Relaxed structures from a DFT study of an extra Cl atom in amorphous Ti37Al27C36

They can include metastable forms, forms that only their symmetry keeps from distorting, and reference structures, such as a clean host or a free molecule. Many lattices were held, and may come from another functional. Learned potentials proposed many of the starting structures, and made any amorphous part.

A cell of the glass after its guest was taken out (30 Al, 40 C and 40 Ti atoms), relaxed in r2SCAN:
110
Lattice="11.3664 -0.0949 0.0507 -0.0929 10.8277 -0.1301 0.0489 -0.1298 11.0507" pbc="T T T"
Al 0.116 8.779 -0.007
Al 2.308 10.426 -0.013
C 10.289 1.815 0.226
Al 8.375 9.046 0.184
Al 6.571 0.624 0.354
Al 9.369 3.899 0.402
Al 9.594 6.683 0.361
Al 2.209 2.398 0.533
Ti 6.874 3.705 0.955
Al 4.827 8.892 1.016
C 5.525 2.171 1.223
Al 8.775 1.377 1.564
Ti 0.653 6.591 1.607
Ti 6.999 6.918 1.593
C 5.608 5.221 1.702
Ti 11.171 -0.041 1.922
Ti 4.349 0.576 1.866
C 0.223 8.813 2.028
Ti 11.155 2.816 2.058
Ti 4.293 3.524 2.188
Ti 2.29 9.033 2.191
Ti 3.949 6.563 2.294
Ti 6.975 9.86 2.432
C 9.137 10.501 2.588
Ti 9.637 8.44 2.678
Al 2.072 4.642 2.834
C 5.788 8.095 2.766
Al 2.179 1.698 2.917
C 0.092 4.798 2.9
Al 6.412 2.13 3.104
Al 9.037 5.954 3.248
C 2.002 6.899 3.177
C 0.265 1.455 3.411
Al 8.622 3.36 3.42
C 5.814 0.342 3.472
C 2.892 10.746 3.48
Ti 6.259 5.079 3.625
C 10.36 4.356 3.864
C 5.168 7.225 3.906
C 8.551 9.94 3.858
Ti 4.619 9.533 3.977
C 5.148 3.348 4.124
Al 0.497 8.574 4.061
C 2.452 9.607 4.291
Ti 9.781 0.907 4.422
Ti 0.531 6.04 4.542
C 10.111 7.322 4.469
Ti 4.275 1.406 4.616
Ti 7.25 7.777 4.628
Ti 0.687 3.172 4.67
Ti 2.921 7.62 4.887
Ti 1.122 0.286 4.963
C 8.125 2.115 5
Ti 7.002 0.111 5.236
C 5.064 7.913 5.191
Ti 3.486 4.008 5.306
C 10.587 4.435 5.401
Ti 6.6 3.497 5.716
C 7.375 5.723 5.674
Ti 9.603 9.145 5.659
C 2.273 1.898 5.877
C 5.015 0.049 6.087
Ti 5.221 6.078 6.131
C 3.273 5.934 6.183
Ti 9.596 6.109 6.173
C 1.913 6.183 6.159
C 10.688 0.207 6.285
C 7.478 9.07 6.328
C 7.75 1.706 6.441
C 1.885 3.191 6.428
Ti 9.314 3.239 6.589
Ti 5.41 9 6.818
C 7.911 4.946 6.892
C 4.969 3.784 7.04
Al 0.713 7.606 7.013
Ti 3.22 0.222 7.051
Ti 0.591 4.735 7.205
Al 5.615 1.66 7.348
Ti 0.404 1.847 7.265
Ti 7.492 7.18 7.425
Al 9.028 0.44 7.453
C 8.405 9.223 7.476
Al 0.331 10.079 7.502
C 10.748 6.368 7.967
C 5.453 6.829 7.975
Ti 3.145 3.284 8.09
C 10.555 3.239 8.259
Ti 3.327 6.263 8.263
Ti 6.268 4.638 8.463
C 4.041 1.355 8.62
Al 2.575 8.874 8.636
Ti 9.797 8.168 8.734
Ti 9.414 4.98 8.85
C 1.89 4.776 8.992
Al 7.398 9.905 9.098
Al 2.067 1.096 9.256
Al 9.3 2.064 9.418
Al 4.65 10.551 9.438
Ti 0.6 6.335 9.634
Al 5.262 7.975 9.568
C 6.684 3.141 9.925
Ti 0.417 3.484 9.889
C 7.997 3.59 9.907
Al 7.532 6.624 10.011
Al 10.961 0.065 10.127
Ti 4.896 2.405 10.331
C 10.756 5.006 10.787
Al 2.672 4.746 10.928
Al 5.139 5.488 10.88
Al 2.828 7.418 10.926

A cell of the glass after its guest was taken out (30 Al, 40 C and 40 Ti atoms), relaxed in r2SCAN:
110
Lattice="11.3664 -0.0949 0.0507 -0.0929 10.8277 -0.1301 0.0489 -0.1298 11.0507" pbc="T T T"
Al 2.733 7.605 -0.013
Al 0.087 8.795 -0.031
Al 2.306 10.427 -0.026
Al 8.393 9.052 0.1
C 10.284 1.795 0.211
Al 6.536 0.74 0.292
Al 9.6 6.67 0.332
Al 9.375 3.879 0.365
Al 2.21 2.394 0.535
Ti 6.847 3.788 0.914
Al 4.797 8.959 1.066
C 5.491 2.243 1.216
Al 8.758 1.402 1.535
Ti 6.969 6.988 1.589
Ti 0.643 6.706 1.681
C 5.572 5.296 1.752
Ti 11.162 0.016 1.883
Ti 4.335 0.638 1.88
Ti 11.118 2.853 2.047
C 0.199 8.913 2.014
Ti 4.291 3.586 2.16
Ti 2.297 9.088 2.271
Ti 6.994 9.975 2.375
Ti 4.042 6.643 2.491
C 9.133 10.561 2.544
C 5.847 8.267 2.641
Ti 9.607 8.487 2.637
Al 2.019 4.616 2.69
C 0.065 4.869 2.842
Al 2.182 1.711 2.912
Al 6.395 2.17 3.077
Al 9.008 5.995 3.224
C 1.921 7.132 3.233
C 0.267 1.486 3.37
Al 8.624 3.384 3.382
C 5.803 0.382 3.485
C 3.036 -0.062 3.602
Ti 6.225 5.088 3.687
C 10.375 4.362 3.817
C 8.563 9.999 3.808
Ti 4.661 9.514 3.996
C 5.118 3.353 4.131
Al 0.458 8.534 4.052
Ti 9.789 0.933 4.41
C 4.751 6.511 4.438
C 10.1 7.32 4.422
C 2.551 9.739 4.449
Ti 0.606 6.021 4.521
Ti 0.722 3.182 4.624
Ti 6.997 7.696 4.588
Ti 4.278 1.439 4.651
Ti 1.084 0.255 4.898
C 8.161 2.136 4.959
Ti 2.909 7.64 4.998
Ti 3.472 4.377 5.07
C 4.994 7.721 5.245
Ti 6.997 0.076 5.253
C 10.605 4.424 5.358
Ti 9.539 9.124 5.584
Ti 6.656 3.462 5.708
C 7.347 5.664 5.707
C 2.231 1.812 5.883
C 1.952 6.042 6.031
C 5.042 -0.004 6.101
Ti 9.614 6.091 6.112
C 10.678 0.176 6.24
C 7.441 8.984 6.233
C 1.963 3.177 6.302
C 7.796 1.676 6.384
Ti 5.19 5.905 6.428
Ti 9.362 3.21 6.558
C 3.152 5.792 6.655
Ti 5.397 8.919 6.84
C 7.972 4.904 6.901
Ti 3.192 0.14 6.965
Al 0.721 7.582 6.955
C 5.126 3.702 7.055
Ti 0.422 1.821 7.207
Ti 0.631 4.701 7.178
Al 5.608 1.622 7.328
Al 9.05 0.41 7.415
Ti 7.524 7.134 7.39
C 8.326 9.203 7.411
Al 0.303 10.044 7.454
Ti 3.225 3.387 7.92
C 10.78 6.342 7.929
C 10.584 3.228 8.224
C 5.607 6.763 8.25
Ti 6.406 4.519 8.549
C 4.021 1.398 8.561
Ti 3.488 6.24 8.667
Ti 9.784 8.135 8.665
Al 2.563 8.839 8.667
Ti 9.435 4.966 8.814
C 1.908 4.757 9.035
Al 7.39 9.959 9.053
Al 2.123 1.158 9.213
Al 9.343 2.032 9.378
Al 4.6 10.61 9.41
Ti 0.628 6.326 9.624
Al 5.27 8.105 9.671
C 6.748 2.979 9.927
Ti 0.44 3.462 9.855
C 8.033 3.509 9.902
Al 7.489 6.622 9.971
Al 11.041 0.088 10.093
Ti 4.875 2.455 10.293
C 10.754 4.992 10.737
Al 5.128 5.553 10.921
Al 2.669 4.756 10.97

A cell of the glass after its guest was taken out (30 Al, 40 C and 40 Ti atoms), relaxed in r2SCAN:
110
Lattice="11.3664 -0.0949 0.0507 -0.0929 10.8277 -0.1301 0.0489 -0.1298 11.0507" pbc="T T T"
Al 0.196 8.802 -0.082
Al 2.371 10.417 -0.044
Al 8.166 9.021 0.086
C 10.261 1.775 0.2
Al 6.513 0.729 0.344
Al 9.643 6.731 0.27
Al 9.386 3.965 0.393
Al 2.188 2.364 0.568
Ti 6.881 3.715 0.996
Al 4.823 8.888 1.063
C 5.481 2.23 1.265
Al 8.752 1.359 1.533
Ti 0.615 6.66 1.617
Ti 6.986 6.942 1.567
C 5.576 5.209 1.709
Ti 11.148 -0.029 1.885
Ti 4.336 0.596 1.911
Ti 11.094 2.814 2.033
C 0.199 8.843 1.967
Ti 4.278 3.538 2.217
Ti 2.288 9.042 2.17
Ti 3.915 6.549 2.301
Ti 6.939 9.876 2.431
Ti 9.616 8.467 2.638
C 9.117 10.517 2.567
Al 1.974 4.584 2.662
C 0.009 4.871 2.769
C 5.788 8.09 2.825
Al 2.183 1.717 2.964
Al 9.075 5.956 3.143
C 1.959 6.968 3.146
Al 6.392 2.171 3.18
Al 8.619 3.378 3.338
C 0.247 1.433 3.365
C 5.793 0.361 3.491
C 2.898 10.731 3.473
Ti 6.235 5.099 3.671
C 10.343 4.347 3.763
C 8.542 9.951 3.834
C 5.143 7.214 3.945
Al 0.516 8.523 4.016
Ti 4.597 9.551 4.04
C 5.091 3.407 4.243
C 2.422 9.58 4.273
Ti 9.745 0.931 4.433
C 10.091 7.308 4.401
Ti 0.582 5.999 4.485
Ti 0.591 3.125 4.629
Ti 7.24 7.747 4.618
Ti 4.283 1.468 4.694
Ti 1.103 0.242 4.905
C 8.068 2.174 4.876
Ti 2.934 7.56 4.898
Ti 3.193 4.194 5.064
Ti 7.009 0.084 5.226
C 5.031 7.884 5.249
C 10.561 4.43 5.317
Ti 9.627 9.112 5.613
Ti 6.625 3.443 5.746
C 7.36 5.705 5.658
C 2.241 1.842 5.814
C 1.979 5.989 5.988
C 5.005 -0.013 6.073
Ti 9.582 6.08 6.091
C 10.758 0.121 6.235
Ti 5.253 6.101 6.179
C 7.986 1.62 6.259
C 1.858 3.138 6.341
C 7.508 9.045 6.307
C 3.287 5.793 6.423
Ti 9.344 3.227 6.531
Ti 5.451 9.022 6.848
C 7.88 4.921 6.88
Al 0.744 7.537 6.882
Ti 3.222 0.215 7.059
Ti 0.592 4.689 7.133
Ti 0.43 1.801 7.223
Al 9.142 0.418 7.381
Al 5.699 1.482 7.38
Ti 7.555 7.162 7.406
C 8.424 9.214 7.457
Al 0.378 10.018 7.476
C 10.774 6.343 7.887
Ti 3.175 3.348 7.996
C 5.575 6.888 8.025
C 10.557 3.189 8.215
Ti 3.585 6.151 8.537
C 4.027 1.407 8.584
Ti 6.374 4.558 8.641
Al 2.579 8.823 8.611
Ti 9.84 8.165 8.673
Ti 9.421 4.965 8.788
C 1.788 4.74 8.92
Al 7.451 10.172 9.011
Al 2.102 1.164 9.25
Al 9.313 2.021 9.407
Al 4.632 10.589 9.409
C 4.407 4.428 9.453
Ti 0.635 6.324 9.544
Al 5.385 8.066 9.619
Ti 0.419 3.448 9.839
C 8.049 3.562 9.917
C 6.812 2.96 9.97
Al 7.575 6.55 9.988
Al 11.009 0.064 10.083
Ti 4.89 2.525 10.244
C 10.808 5.01 10.732
Al 2.757 4.636 10.784
Al 5.167 5.653 10.915
Al 2.823 7.419 10.935

A cell of the glass after its guest was taken out (30 Al, 40 C and 40 Ti atoms), relaxed in r2SCAN:
110
Lattice="11.3664 -0.0949 0.0507 -0.0929 10.8277 -0.1301 0.0489 -0.1298 11.0507" pbc="T T T"
Al 0.109 8.778 -0.06
Al 2.308 10.418 -0.051
Al 2.721 7.563 -0.044
Al 8.455 9.064 0.092
Al 6.547 0.875 0.235
C 10.27 1.79 0.175
Al 9.623 6.657 0.315
Al 9.38 3.874 0.355
Al 2.188 2.349 0.529
Ti 6.856 3.776 0.975
Al 4.793 8.897 1.082
C 5.474 2.274 1.246
Al 8.765 1.39 1.519
Ti 7.008 6.992 1.586
C 5.552 5.248 1.724
Ti 0.634 6.73 1.698
Ti 11.159 0.006 1.87
Ti 4.345 0.621 1.868
Ti 11.106 2.854 2.026
C 0.209 8.903 1.996
Ti 4.271 3.541 2.218
Ti 2.293 9.065 2.246
Ti 6.989 10.007 2.328
Ti 3.973 6.568 2.441
Al 1.975 4.574 2.592
C 5.91 8.277 2.639
Ti 9.624 8.493 2.643
C 9.134 10.564 2.551
C 0.042 4.902 2.796
Al 2.174 1.668 2.895
Al 6.401 2.183 3.151
Al 9.044 5.99 3.178
C 1.925 7.114 3.236
C 0.248 1.471 3.345
Al 8.634 3.401 3.326
C 5.786 0.382 3.462
C 2.941 10.73 3.465
Ti 6.216 5.1 3.687
C 10.376 4.358 3.773
C 8.546 9.983 3.798
Ti 4.657 9.517 3.993
Al 0.495 8.514 4.065
C 5.093 3.387 4.222
Ti 9.75 0.956 4.422
C 4.698 6.495 4.38
C 10.119 7.296 4.392
C 2.504 9.681 4.405
Ti 0.663 5.992 4.523
Ti 0.708 3.146 4.598
Ti 7.082 7.739 4.554
Ti 4.258 1.474 4.67
Ti 1.066 0.241 4.853
C 8.071 2.183 4.86
Ti 3.371 4.482 4.947
Ti 2.935 7.6 5.004
Ti 6.988 0.071 5.213
C 5.017 7.716 5.178
C 10.602 4.414 5.314
C 7.372 5.694 5.634
Ti 9.577 9.102 5.577
Ti 6.616 3.431 5.738
C 2.163 1.746 5.817
C 5.023 -0.067 6.056
C 2.04 5.984 6.083
Ti 9.6 6.075 6.061
C 10.734 0.107 6.214
C 7.976 1.609 6.236
C 2.025 3.119 6.243
C 7.456 8.996 6.225
Ti 5.305 5.987 6.35
Ti 9.343 3.217 6.519
C 3.275 5.644 6.671
Ti 5.415 8.901 6.819
C 7.846 4.921 6.878
Al 0.762 7.519 6.927
Ti 3.203 0.129 6.964
Ti 0.587 4.669 7.131
Ti 0.426 1.796 7.166
Al 5.603 1.516 7.298
Al 9.116 0.397 7.361
Ti 7.581 7.158 7.371
C 8.347 9.233 7.39
Al 0.341 10.006 7.451
Ti 3.239 3.464 7.931
C 10.78 6.315 7.891
C 10.559 3.183 8.185
C 5.652 6.911 8.156
C 4.006 1.425 8.526
Ti 3.605 6.197 8.639
Ti 9.829 8.13 8.634
Al 2.564 8.838 8.642
Ti 6.397 4.538 8.718
Ti 9.394 4.951 8.771
C 1.787 4.73 8.936
Al 7.469 10.022 9.05
Al 2.12 1.181 9.185
Al 9.325 2.004 9.36
Al 4.579 10.642 9.417
C 4.435 4.456 9.517
Ti 0.619 6.291 9.578
Al 5.292 8.159 9.648
Ti 0.417 3.418 9.815
C 8.035 3.512 9.905
C 6.809 2.868 9.973
Al 7.54 6.683 9.957
Al 11.039 0.066 10.074
Ti 4.847 2.53 10.229
C 10.762 4.962 10.7
Al 2.755 4.628 10.784
Al 5.169 5.743 10.948
